Relaxed structures from a DFT study of the fcc Cu(111) / 4 atomic planes of Mo2N (fcc metal with ordered N in half of its octahedral holes)(001) / fcc Cu(111) junction

They can include metastable forms and reference structures, such as a clean host or a free molecule. Learned potentials proposed many of the starting structures, and made any amorphous part.

The stack (Cu100Mo24N12), relaxed in r2SCAN under constraints:
136
Lattice="4.3378 0 0 0 12.6828 0 0 0 41" pbc="T T F"
Cu 1.368 0 6.5
Cu 3.537 1.268 6.5
Cu 1.368 2.537 6.5
Cu 3.537 3.805 6.5
Cu 1.368 5.073 6.5
Cu 3.537 6.341 6.5
Cu 1.368 7.61 6.5
Cu 3.537 8.878 6.5
Cu 1.368 10.146 6.5
Cu 3.537 11.415 6.5
Cu 2.83 0 8.569
Cu 0.661 1.268 8.569
Cu 2.83 2.537 8.569
Cu 0.661 3.805 8.569
Cu 2.83 5.073 8.569
Cu 0.661 6.341 8.569
Cu 2.83 7.61 8.569
Cu 0.661 8.878 8.569
Cu 2.83 10.146 8.569
Cu 0.661 11.415 8.569
Cu 4.282 -0.001 10.63
Cu 2.115 1.275 10.628
Cu 4.296 2.541 10.63
Cu 2.121 3.801 10.636
Cu 4.287 5.067 10.63
Cu 2.111 6.34 10.623
Cu 4.283 7.615 10.631
Cu 2.121 8.887 10.633
Cu 4.301 10.145 10.629
Cu 2.117 11.406 10.632
Cu 3.574 1.289 12.674
Cu 1.412 2.552 12.742
Cu 3.586 3.798 12.71
Cu 1.409 5.058 12.702
Cu 3.564 6.338 12.663
Cu 1.406 7.629 12.682
Cu 3.586 8.902 12.702
Cu 3.582 11.394 12.683
Cu 1.404 12.681 12.673
Cu 1.416 10.145 12.761
Cu 2.9 0.003 14.659
Cu 0.698 1.232 14.731
Cu 2.888 5.075 14.748
Cu 0.705 6.358 14.671
Cu 2.896 7.609 14.696
Cu 2.874 2.539 14.831
Cu 0.687 11.456 14.796
Cu 0.66 3.823 14.939
Cu 0.673 8.848 14.882
Cu 2.863 10.147 14.885
N 2.264 1.927 17.062
Mo 2.177 4.037 17.141
N 2.215 6.155 17.069
Mo 2.143 8.274 17.131
N 2.303 10.385 17.063
Mo 2.097 12.496 17.121
Mo 0.07 1.948 17.183
Mo 0.031 6.143 17.176
Mo 0.1 10.376 17.184
Mo 0.05 4.045 18.879
Mo 0.044 8.263 18.877
Mo 0.039 12.5 18.886
Mo 2.248 1.923 19.118
Mo 2.233 6.157 19.112
Mo 2.259 10.383 19.124
N 2.227 4.041 19.222
N 2.235 8.268 19.219
N 2.245 12.496 19.219
N 0.066 4.042 20.984
N 0.062 8.267 20.985
N 0.048 12.497 20.999
Mo 0.041 1.924 21.098
Mo 0.06 6.157 21.092
Mo 0.035 10.383 21.094
Mo 2.246 4.044 21.328
Mo 2.249 8.263 21.328
Mo 2.256 12.495 21.331
Mo 2.215 1.947 23.027
Mo 2.263 6.146 23.034
Mo 2.199 10.367 23.024
Mo 0.127 4.035 23.065
N 0.082 6.154 23.132
Mo 0.146 8.276 23.072
Mo 0.199 12.496 23.1
N 0.018 1.927 23.159
N 4.337 10.382 23.159
Cu 3.804 2.454 25.341
Cu 1.671 3.755 25.262
Cu 1.659 8.766 25.302
Cu 3.811 10.074 25.306
Cu 1.631 11.382 25.43
Cu 1.624 1.153 25.475
Cu 3.773 5.002 25.465
Cu 3.762 7.53 25.501
Cu 1.612 6.273 25.558
Cu 3.748 12.607 25.564
Cu 0.189 3.721 27.445
Cu 2.354 10.069 27.434
Cu 0.159 1.206 27.527
Cu 2.35 2.468 27.451
Cu 2.329 4.988 27.531
Cu 0.186 8.817 27.456
Cu 0.167 11.325 27.509
Cu 0.139 6.264 27.554
Cu 2.324 7.546 27.555
Cu 2.313 12.606 27.585
Cu 3.041 1.201 29.586
Cu 0.883 2.466 29.559
Cu 3.052 3.721 29.553
Cu 0.868 4.988 29.577
Cu 3.033 6.263 29.601
Cu 0.864 7.539 29.584
Cu 3.051 8.81 29.559
Cu 0.886 10.065 29.555
Cu 3.044 11.327 29.579
Cu 0.858 12.605 29.594
Cu 1.582 1.191 31.636
Cu 3.751 2.459 31.636
Cu 1.582 3.727 31.636
Cu 3.751 4.996 31.636
Cu 1.582 6.264 31.636
Cu 3.751 7.532 31.636
Cu 1.582 8.801 31.636
Cu 3.751 10.069 31.636
Cu 1.582 11.337 31.636
Cu 3.751 12.605 31.636
Cu 0.121 1.191 33.706
Cu 2.289 2.459 33.706
Cu 0.121 3.727 33.706
Cu 2.289 4.996 33.706
Cu 0.121 6.264 33.706
Cu 2.289 7.532 33.706
Cu 0.121 8.801 33.706
Cu 2.289 10.069 33.706
Cu 0.121 11.337 33.706
Cu 2.289 12.605 33.706

The stack (Cu100Mo24N12), relaxed in r2SCAN under constraints:
136
Lattice="4.3378 0 0 0 12.6828 0 0 0 41" pbc="T T F"
Cu 1.368 0 6.5
Cu 3.537 1.268 6.5
Cu 1.368 2.537 6.5
Cu 3.537 3.805 6.5
Cu 1.368 5.073 6.5
Cu 3.537 6.341 6.5
Cu 1.368 7.61 6.5
Cu 3.537 8.878 6.5
Cu 1.368 10.146 6.5
Cu 3.537 11.415 6.5
Cu 2.83 0 8.569
Cu 0.661 1.268 8.569
Cu 2.83 2.537 8.569
Cu 0.661 3.805 8.569
Cu 2.83 5.073 8.569
Cu 0.661 6.341 8.569
Cu 2.83 7.61 8.569
Cu 0.661 8.878 8.569
Cu 2.83 10.146 8.569
Cu 0.661 11.415 8.569
Cu 2.116 1.262 10.623
Cu 4.284 2.539 10.602
Cu 2.119 3.814 10.625
Cu 4.303 5.082 10.649
Cu 2.137 6.336 10.648
Cu 4.293 7.599 10.621
Cu 2.109 8.879 10.61
Cu 4.294 10.158 10.622
Cu 2.137 11.42 10.647
Cu 4.302 12.675 10.646
Cu 1.394 2.542 12.646
Cu 3.566 8.881 12.618
Cu 3.58 1.26 12.654
Cu 3.584 3.822 12.663
Cu 1.416 7.599 12.682
Cu 1.418 10.164 12.684
Cu 1.442 12.673 12.749
Cu 1.445 5.09 12.756
Cu 3.607 6.34 12.764
Cu 3.608 11.423 12.764
Cu 2.872 2.538 14.637
Cu 0.666 8.88 14.632
Cu 0.688 1.277 14.707
Cu 0.692 3.804 14.722
Cu 2.881 7.655 14.746
Cu 2.884 10.107 14.75
Cu 2.922 0.039 14.921
Cu 2.925 5.043 14.941
Cu 0.727 6.352 14.884
Cu 0.728 11.412 14.886
N 1.235 6.794 17.05
N 1.231 11.023 17.035
Mo 1.379 0.449 17.128
N 1.305 2.57 17.072
Mo 1.374 4.688 17.143
Mo 1.438 8.909 17.101
Mo 3.489 2.575 17.165
Mo 3.435 6.773 17.178
Mo 3.432 11.041 17.169
Mo 3.489 0.46 18.868
Mo 3.487 4.676 18.883
Mo 3.495 8.909 18.869
Mo 1.289 2.57 19.112
Mo 1.272 6.796 19.114
Mo 1.269 11.02 19.1
N 1.296 0.455 19.208
N 1.295 4.681 19.223
N 1.278 8.909 19.201
N 3.469 0.453 20.971
N 3.456 4.681 20.991
N 3.453 8.91 20.978
Mo 3.45 2.57 21.091
Mo 3.434 6.798 21.078
Mo 3.453 11.018 21.076
Mo 1.318 0.456 21.311
Mo 1.326 4.671 21.328
Mo 1.326 8.916 21.313
Mo 3.533 0.452 23.045
Mo 1.303 2.539 23.029
Mo 1.251 6.797 23.016
Mo 1.299 11.048 23.019
N 3.451 2.565 23.141
Mo 3.589 4.686 23.082
N 3.383 6.797 23.145
Mo 3.592 8.907 23.073
N 3.444 11.024 23.128
Cu 0.773 0.436 25.217
Cu 0.74 5.465 25.349
Cu 2.908 6.777 25.274
Cu 2.887 1.711 25.397
Cu 0.737 8.09 25.356
Cu 2.889 11.842 25.387
Cu 0.713 2.999 25.53
Cu 2.85 4.238 25.54
Cu 2.85 9.315 25.538
Cu 0.714 10.553 25.517
Cu 3.633 0.435 27.425
Cu 1.46 6.778 27.413
Cu 1.443 1.694 27.482
Cu 3.585 2.964 27.541
Cu 3.619 5.526 27.471
Cu 3.618 8.03 27.473
Cu 3.588 10.59 27.535
Cu 1.445 11.859 27.475
Cu 1.419 4.251 27.569
Cu 1.418 9.306 27.567
Cu 2.161 0.432 29.539
Cu 4.334 6.774 29.541
Cu 4.322 1.693 29.557
Cu 2.143 2.963 29.587
Cu 4.305 4.242 29.581
Cu 2.158 5.518 29.559
Cu 2.157 8.032 29.559
Cu 4.306 9.308 29.58
Cu 2.144 10.587 29.585
Cu 4.324 11.856 29.555
Cu 0.694 0.433 31.625
Cu 2.863 1.701 31.625
Cu 0.694 2.969 31.625
Cu 2.863 4.237 31.625
Cu 0.694 5.506 31.625
Cu 2.863 6.774 31.625
Cu 0.694 8.042 31.625
Cu 2.863 9.311 31.625
Cu 0.694 10.579 31.625
Cu 2.863 11.847 31.625
Cu 3.571 0.433 33.694
Cu 1.402 1.701 33.694
Cu 3.571 2.969 33.694
Cu 1.402 4.237 33.694
Cu 3.571 5.506 33.694
Cu 1.402 6.774 33.694
Cu 3.571 8.042 33.694
Cu 1.402 9.311 33.694
Cu 3.571 10.579 33.694
Cu 1.402 11.847 33.694

The stack (Cu100Mo24N12), relaxed in r2SCAN under constraints:
136
Lattice="4.3378 0 0 0 12.6828 0 0 0 41" pbc="T T F"
Cu 1.368 0 6.5
Cu 3.537 1.268 6.5
Cu 1.368 2.537 6.5
Cu 3.537 3.805 6.5
Cu 1.368 5.073 6.5
Cu 3.537 6.341 6.5
Cu 1.368 7.61 6.5
Cu 3.537 8.878 6.5
Cu 1.368 10.146 6.5
Cu 3.537 11.415 6.5
Cu 2.83 0 8.569
Cu 0.661 1.268 8.569
Cu 2.83 2.537 8.569
Cu 0.661 3.805 8.569
Cu 2.83 5.073 8.569
Cu 0.661 6.341 8.569
Cu 2.83 7.61 8.569
Cu 0.661 8.878 8.569
Cu 2.83 10.146 8.569
Cu 0.661 11.415 8.569
Cu 2.104 1.263 10.619
Cu 4.275 2.541 10.603
Cu 2.113 3.814 10.63
Cu 2.125 6.334 10.646
Cu 4.281 7.6 10.616
Cu 2.099 8.879 10.609
Cu 4.286 10.158 10.625
Cu 2.128 11.419 10.649
Cu 4.293 12.674 10.643
Cu 4.295 5.078 10.654
Cu 3.557 1.261 12.642
Cu 1.375 2.544 12.649
Cu 3.546 8.884 12.616
Cu 3.569 3.819 12.682
Cu 1.39 7.599 12.671
Cu 1.403 10.165 12.694
Cu 1.419 12.672 12.741
Cu 1.427 5.085 12.767
Cu 3.584 6.337 12.751
Cu 3.59 11.421 12.771
Cu 2.844 2.527 14.646
Cu 0.638 8.879 14.63
Cu 0.652 1.275 14.688
Cu 2.848 7.651 14.718
Cu 0.669 3.801 14.753
Cu 2.859 10.105 14.776
Cu 2.883 0.043 14.89
Cu 0.691 6.35 14.861
Cu 0.699 11.413 14.9
Cu 2.899 5.051 14.962
N 1.191 11.155 17.029
Mo 1.364 0.582 17.126
N 1.266 2.702 17.08
N 1.215 6.923 17.051
Mo 1.408 9.041 17.094
Mo 3.453 2.718 17.172
Mo 1.338 4.817 17.153
Mo 3.413 6.895 17.174
Mo 3.394 11.17 17.166
Mo 3.461 0.591 18.87
Mo 3.453 4.81 18.893
Mo 3.465 9.039 18.858
Mo 1.257 2.699 19.123
Mo 1.242 6.926 19.111
Mo 1.23 11.155 19.095
N 1.261 0.587 19.211
N 1.263 4.812 19.231
N 1.249 9.04 19.192
N 3.43 0.584 20.976
N 3.416 4.813 21.003
N 3.431 9.042 20.963
Mo 3.401 2.698 21.096
Mo 3.408 6.929 21.083
Mo 3.426 11.154 21.066
Mo 1.288 0.581 21.316
Mo 1.295 4.812 21.335
Mo 1.284 9.046 21.3
Mo 1.227 2.679 23.025
Mo 1.237 6.956 23.017
Mo 3.507 9.037 23.042
Mo 1.285 11.144 23.018
Mo 3.522 0.59 23.06
Mo 3.576 4.814 23.1
N 3.375 6.932 23.145
N 3.438 11.153 23.108
N 3.364 2.697 23.162
Cu 0.727 8.735 25.239
Cu 0.717 1.055 25.283
Cu 2.866 2.367 25.297
Cu 2.861 7.428 25.317
Cu 0.683 3.675 25.431
Cu 0.678 6.127 25.459
Cu 2.832 9.976 25.457
Cu 0.671 11.245 25.548
Cu 2.822 12.502 25.489
Cu 2.802 4.9 25.564
Cu 3.579 1.107 27.445
Cu 1.408 2.357 27.423
Cu 1.406 7.442 27.433
Cu 3.583 8.692 27.432
Cu 3.557 3.614 27.504
Cu 3.552 6.181 27.515
Cu 1.384 9.959 27.519
Cu 3.532 11.237 27.542
Cu 1.379 12.518 27.541
Cu 1.365 4.897 27.575
Cu 2.103 1.098 29.546
Cu 4.276 2.353 29.544
Cu 4.274 7.438 29.546
Cu 2.104 8.692 29.54
Cu 2.095 3.615 29.567
Cu 4.247 4.894 29.582
Cu 2.093 6.174 29.573
Cu 4.258 9.96 29.563
Cu 2.085 11.234 29.588
Cu 4.255 12.51 29.57
Cu 0.632 1.088 31.622
Cu 2.801 2.357 31.622
Cu 0.632 3.625 31.622
Cu 2.801 4.893 31.622
Cu 0.632 6.162 31.622
Cu 2.801 7.43 31.622
Cu 0.632 8.698 31.622
Cu 2.801 9.966 31.622
Cu 0.632 11.235 31.622
Cu 2.801 12.503 31.622
Cu 3.508 1.088 33.691
Cu 1.34 2.357 33.691
Cu 3.508 3.625 33.691
Cu 1.34 4.893 33.691
Cu 3.508 6.162 33.691
Cu 1.34 7.43 33.691
Cu 3.508 8.698 33.691
Cu 1.34 9.966 33.691
Cu 3.508 11.235 33.691
Cu 1.34 12.503 33.691

The stack (Cu100Mo24N12), relaxed in r2SCAN under constraints:
136
Lattice="4.3378 0 0 0 12.6828 0 0 0 41" pbc="T T F"
Cu 2.784 0.297 6.5
Cu 0.615 1.565 6.5
Cu 2.784 2.833 6.5
Cu 0.615 4.102 6.5
Cu 2.784 5.37 6.5
Cu 0.615 6.638 6.5
Cu 2.784 7.907 6.5
Cu 0.615 9.175 6.5
Cu 2.784 10.443 6.5
Cu 0.615 11.711 6.5
Cu 4.246 0.297 8.569
Cu 2.077 1.565 8.569
Cu 4.246 2.833 8.569
Cu 2.077 4.102 8.569
Cu 4.246 5.37 8.569
Cu 2.077 6.638 8.569
Cu 4.246 7.907 8.569
Cu 2.077 9.175 8.569
Cu 4.246 10.443 8.569
Cu 2.077 11.711 8.569
Cu 1.377 0.304 10.644
Cu 3.546 1.555 10.648
Cu 1.369 2.824 10.621
Cu 3.539 4.102 10.605
Cu 1.369 5.381 10.619
Cu 3.546 6.65 10.645
Cu 1.377 7.902 10.644
Cu 3.542 9.163 10.62
Cu 1.364 10.444 10.611
Cu 3.542 11.726 10.619
Cu 2.858 10.449 12.621
Cu 2.844 2.826 12.663
Cu 0.693 4.106 12.651
Cu 2.845 5.386 12.659
Cu 0.67 9.166 12.686
Cu 0.671 11.732 12.687
Cu 2.824 0.307 12.766
Cu 0.649 1.558 12.757
Cu 0.65 6.656 12.753
Cu 2.824 7.906 12.763
Cu 3.564 4.108 14.642
Cu 1.433 10.45 14.636
Cu 1.41 2.843 14.725
Cu 1.411 5.37 14.718
Cu 3.555 9.223 14.754
Cu 3.556 11.675 14.758
Cu 1.377 0.297 14.893
Cu 3.518 1.605 14.945
Cu 3.519 6.609 14.935
Cu 1.377 7.917 14.889
N 0.873 8.327 17.04
Mo 0.737 1.98 17.146
N 0.801 4.099 17.075
Mo 0.736 6.219 17.134
Mo 0.671 10.441 17.102
N 0.872 12.557 17.056
Mo 2.955 4.096 17.168
Mo 3.011 8.31 17.174
Mo 3.01 12.578 17.182
Mo 2.968 1.991 18.888
Mo 2.968 6.209 18.872
Mo 2.96 10.443 18.872
Mo 0.823 4.097 19.116
Mo 0.843 8.329 19.104
Mo 0.843 12.554 19.12
N 0.817 1.987 19.228
N 0.817 6.211 19.216
N 0.834 10.44 19.204
N 2.977 1.986 20.996
N 2.992 6.214 20.976
N 2.981 10.44 20.981
Mo 2.976 4.097 21.098
Mo 2.977 8.332 21.08
Mo 2.957 12.553 21.081
Mo 0.844 1.991 21.333
Mo 0.834 6.211 21.318
Mo 0.845 10.433 21.316
Mo 0.826 4.127 23.032
Mo 0.834 8.303 23.025
Mo 0.781 12.547 23.02
Mo 3.116 1.981 23.091
N 2.972 4.101 23.15
Mo 3.051 6.213 23.053
N 2.983 8.326 23.13
Mo 3.11 10.445 23.075
N 2.916 12.552 23.148
Cu 0.312 6.175 25.211
Cu 0.278 11.198 25.342
Cu 2.446 12.512 25.275
Cu 0.275 1.142 25.362
Cu 2.429 4.894 25.387
Cu 2.426 7.446 25.404
Cu 0.256 3.604 25.523
Cu 0.254 8.731 25.529
Cu 2.392 9.972 25.536
Cu 2.39 2.366 25.552
Cu 3.17 6.169 27.435
Cu 0.997 12.51 27.421
Cu 3.158 1.079 27.485
Cu 3.132 3.642 27.543
Cu 0.985 4.911 27.482
Cu 0.982 7.429 27.491
Cu 3.129 8.699 27.543
Cu 3.161 11.259 27.476
Cu 0.961 2.357 27.576
Cu 0.964 9.983 27.57
Cu 0.27 6.173 29.549
Cu 0.271 1.086 29.572
Cu 2.451 2.363 29.591
Cu 0.276 3.647 29.593
Cu 2.442 4.915 29.57
Cu 2.442 7.432 29.572
Cu 0.276 8.702 29.594
Cu 2.45 9.985 29.589
Cu 0.27 11.26 29.568
Cu 2.437 12.514 29.554
Cu 1.737 1.101 31.634
Cu 3.906 2.369 31.634
Cu 1.737 3.638 31.634
Cu 3.906 4.906 31.634
Cu 1.737 6.174 31.634
Cu 3.906 7.442 31.634
Cu 1.737 8.711 31.634
Cu 3.906 9.979 31.634
Cu 1.737 11.247 31.634
Cu 3.906 12.516 31.634
Cu 3.199 1.101 33.703
Cu 1.03 2.369 33.703
Cu 3.199 3.638 33.703
Cu 1.03 4.906 33.703
Cu 3.199 6.174 33.703
Cu 1.03 7.442 33.703
Cu 3.199 8.711 33.703
Cu 1.03 9.979 33.703
Cu 3.199 11.247 33.703
Cu 1.03 12.516 33.703

The stack (Cu101Mo24N12), relaxed in r2SCAN under constraints:
137
Lattice="4.3378 0 0 0 12.6828 0 0 0 41" pbc="T T F"
Cu 1.368 0 6.5
Cu 3.537 1.268 6.5
Cu 1.368 2.537 6.5
Cu 3.537 3.805 6.5
Cu 1.368 5.073 6.5
Cu 3.537 6.341 6.5
Cu 1.368 7.61 6.5
Cu 3.537 8.878 6.5
Cu 1.368 10.146 6.5
Cu 3.537 11.415 6.5
Cu 2.83 0 8.569
Cu 0.661 1.268 8.569
Cu 2.83 2.537 8.569
Cu 0.661 3.805 8.569
Cu 2.83 5.073 8.569
Cu 0.661 6.341 8.569
Cu 2.83 7.61 8.569
Cu 0.661 8.878 8.569
Cu 2.83 10.146 8.569
Cu 0.661 11.415 8.569
Cu 4.279 0.01 10.609
Cu 2.121 1.278 10.64
Cu 2.12 3.796 10.639
Cu 4.278 5.066 10.608
Cu 2.102 6.345 10.613
Cu 4.291 7.621 10.634
Cu 2.13 8.878 10.65
Cu 4.29 10.136 10.633
Cu 2.101 11.413 10.612
Cu 4.297 2.537 10.658
Cu 3.552 6.352 12.624
Cu 3.551 11.412 12.622
Cu 1.385 0.015 12.657
Cu 3.58 1.282 12.724
Cu 3.578 3.798 12.719
Cu 1.383 5.065 12.655
Cu 1.414 7.629 12.718
Cu 1.412 10.134 12.714
Cu 1.432 2.54 12.775
Cu 3.592 8.882 12.774
Cu 0.647 6.339 14.65
Cu 0.646 11.423 14.645
Cu 2.847 5.103 14.672
Cu 2.848 12.658 14.679
Cu 0.685 1.265 14.816
Cu 0.683 3.814 14.807
Cu 2.874 7.569 14.835
Cu 2.872 10.195 14.826
Cu 0.703 8.881 14.909
Cu 2.907 2.542 14.994
N 1.184 8.902 17.017
N 1.236 0.45 17.072
N 1.241 4.671 17.074
Mo 1.378 6.793 17.102
Mo 1.383 11.013 17.1
Mo 3.427 0.487 17.177
Mo 1.323 2.56 17.169
Mo 3.43 4.634 17.176
Mo 3.385 8.901 17.169
Mo 3.443 2.56 18.913
Mo 3.452 6.785 18.859
Mo 3.453 11.017 18.858
Mo 1.239 0.465 19.122
Mo 1.239 4.657 19.123
Mo 1.216 8.902 19.087
N 1.243 6.773 19.191
N 1.241 11.031 19.189
N 1.259 2.561 19.258
N 3.432 2.561 21.041
N 3.416 6.785 20.959
Mo 3.407 8.901 20.964
N 3.417 11.019 20.959
Mo 3.419 0.438 21.135
Mo 3.419 4.684 21.136
Mo 1.267 6.742 21.278
Mo 1.267 11.064 21.277
Mo 1.271 2.562 21.366
Mo 1.22 8.904 22.899
Mo 3.456 6.757 23.039
N 3.418 8.904 23.003
Mo 3.456 11.049 23.038
Mo 1.256 0.456 23.082
Mo 3.447 2.561 23.126
Mo 1.256 4.667 23.082
N 3.425 0.46 23.196
N 3.426 4.663 23.197
Cu 1.306 6.946 24.604
Cu 1.306 10.859 24.607
Cu 1.294 2.562 24.996
Cu 2.853 8.904 25.056
Cu 3.47 1.309 25.6
Cu 3.471 3.817 25.599
Cu 1.308 0.186 25.794
Cu 1.309 4.939 25.794
Cu 3.507 6.463 25.758
Cu 3.507 11.346 25.758
Cu 0.651 8.9 25.867
Cu 4.264 2.562 27.645
Cu 2.028 6.368 27.744
Cu 2.129 8.903 27.743
Cu 2.028 11.439 27.743
Cu 4.192 0.03 27.759
Cu 2.079 1.322 27.763
Cu 2.079 3.801 27.763
Cu 4.191 5.094 27.759
Cu 4.24 7.635 27.807
Cu 4.241 10.171 27.804
Cu 2.753 0.024 29.826
Cu 0.592 1.303 29.799
Cu 2.777 2.559 29.816
Cu 0.591 3.815 29.798
Cu 2.753 5.094 29.827
Cu 0.586 6.351 29.83
Cu 2.756 7.624 29.828
Cu 0.603 8.901 29.833
Cu 2.756 10.178 29.827
Cu 0.586 11.45 29.83
Cu 1.298 0.022 31.88
Cu 3.466 1.29 31.88
Cu 1.298 2.558 31.88
Cu 3.466 3.827 31.88
Cu 1.298 5.095 31.88
Cu 3.466 6.363 31.88
Cu 1.298 7.632 31.88
Cu 3.466 8.9 31.88
Cu 1.298 10.168 31.88
Cu 3.466 11.436 31.88
Cu 4.174 0.022 33.949
Cu 2.005 1.29 33.949
Cu 4.174 2.558 33.949
Cu 2.005 3.827 33.949
Cu 4.174 5.095 33.949
Cu 2.005 6.363 33.949
Cu 4.174 7.632 33.949
Cu 2.005 8.9 33.949
Cu 4.174 10.168 33.949
Cu 2.005 11.436 33.949

The stack (Cu99Mo24N12), relaxed in r2SCAN under constraints:
135
Lattice="4.3378 0 0 0 12.6828 0 0 0 41" pbc="T T F"
Cu 1.368 0 6.5
Cu 3.537 1.268 6.5
Cu 1.368 2.537 6.5
Cu 3.537 3.805 6.5
Cu 1.368 5.073 6.5
Cu 3.537 6.341 6.5
Cu 1.368 7.61 6.5
Cu 3.537 8.878 6.5
Cu 1.368 10.146 6.5
Cu 3.537 11.415 6.5
Cu 2.83 0 8.569
Cu 0.661 1.268 8.569
Cu 2.83 2.537 8.569
Cu 0.661 3.805 8.569
Cu 2.83 5.073 8.569
Cu 0.661 6.341 8.569
Cu 2.83 7.61 8.569
Cu 0.661 8.878 8.569
Cu 2.83 10.146 8.569
Cu 0.661 11.415 8.569
Cu 4.283 0.005 10.629
Cu 2.122 1.277 10.633
Cu 4.302 2.534 10.628
Cu 2.117 3.797 10.629
Cu 4.281 5.074 10.626
Cu 2.117 6.352 10.628
Cu 4.301 7.618 10.633
Cu 2.126 8.873 10.642
Cu 4.289 10.138 10.633
Cu 2.112 11.412 10.62
Cu 1.406 0.018 12.677
Cu 3.59 1.293 12.704
Cu 3.584 3.784 12.673
Cu 1.402 5.077 12.662
Cu 3.58 6.371 12.67
Cu 3.594 8.87 12.728
Cu 1.413 10.131 12.703
Cu 3.565 11.41 12.659
Cu 1.421 2.533 12.76
Cu 1.42 7.629 12.759
Cu 2.902 5.079 14.628
Cu 0.701 6.306 14.742
Cu 2.886 10.152 14.749
Cu 0.704 11.429 14.665
Cu 2.893 12.68 14.685
Cu 0.695 3.852 14.774
Cu 0.677 1.232 14.899
Cu 2.869 2.542 14.888
Cu 2.876 7.609 14.866
Cu 0.666 8.91 14.981
N 2.373 2.825 17.03
Mo 2.22 0.709 17.124
Mo 2.169 4.945 17.099
N 2.356 7.059 17.07
N 2.304 11.274 17.091
Mo 0.173 2.81 17.168
Mo 0.158 7.095 17.194
Mo 2.238 9.162 17.174
Mo 0.116 11.249 17.191
Mo 0.124 0.714 18.864
Mo 0.118 4.932 18.857
Mo 0.127 9.171 18.93
Mo 2.335 2.824 19.093
Mo 2.333 7.055 19.129
Mo 2.32 11.274 19.134
N 2.315 0.704 19.208
N 2.327 4.941 19.195
N 2.306 9.165 19.258
N 0.147 0.712 20.969
Mo 0.135 2.825 21.039
N 0.148 4.936 20.962
Mo 0.117 7.039 21.13
N 0.138 9.166 21.077
Mo 0.118 11.291 21.138
Mo 2.328 0.717 21.31
Mo 2.328 4.929 21.299
Mo 2.325 9.165 21.365
Mo 0.211 0.692 23.048
Mo 2.33 2.827 22.998
Mo 0.209 4.957 23.041
Mo 2.299 7.026 23.021
Mo 2.299 11.301 23.026
N 0.15 2.825 23.07
Mo 0.242 9.164 23.141
N 0.106 7.062 23.22
N 0.106 11.267 23.227
Cu 2.042 5.29 25.147
Cu 2.04 0.346 25.155
Cu 4.203 6.657 25.248
Cu 4.204 11.663 25.251
Cu 2.047 7.976 25.397
Cu 2.05 10.343 25.398
Cu 4.156 1.566 25.478
Cu 1.989 2.817 25.544
Cu 4.157 4.071 25.471
Cu 2.738 6.628 27.341
Cu 2.738 11.692 27.342
Cu 0.569 0.242 27.38
Cu 0.57 5.394 27.376
Cu 0.542 7.916 27.364
Cu 0.542 10.403 27.364
Cu 2.7 1.527 27.491
Cu 0.513 2.819 27.52
Cu 2.701 4.111 27.487
Cu 2.729 9.159 27.453
Cu 3.429 0.26 29.479
Cu 1.241 1.529 29.504
Cu 3.404 2.816 29.529
Cu 1.242 4.103 29.504
Cu 3.431 5.371 29.478
Cu 1.269 6.629 29.458
Cu 3.437 7.884 29.475
Cu 1.255 9.156 29.474
Cu 3.437 10.429 29.475
Cu 1.268 11.684 29.459
Cu 1.967 0.278 31.545
Cu 4.136 1.546 31.545
Cu 1.967 2.814 31.545
Cu 4.136 4.083 31.545
Cu 1.967 5.351 31.545
Cu 4.136 6.619 31.545
Cu 1.967 7.887 31.545
Cu 4.136 9.156 31.545
Cu 1.967 10.424 31.545
Cu 4.136 11.692 31.545
Cu 0.505 0.278 33.614
Cu 2.674 1.546 33.614
Cu 0.505 2.814 33.614
Cu 2.674 4.083 33.614
Cu 0.505 5.351 33.614
Cu 2.674 6.619 33.614
Cu 0.505 7.887 33.614
Cu 2.674 9.156 33.614
Cu 0.505 10.424 33.614
Cu 2.674 11.692 33.614
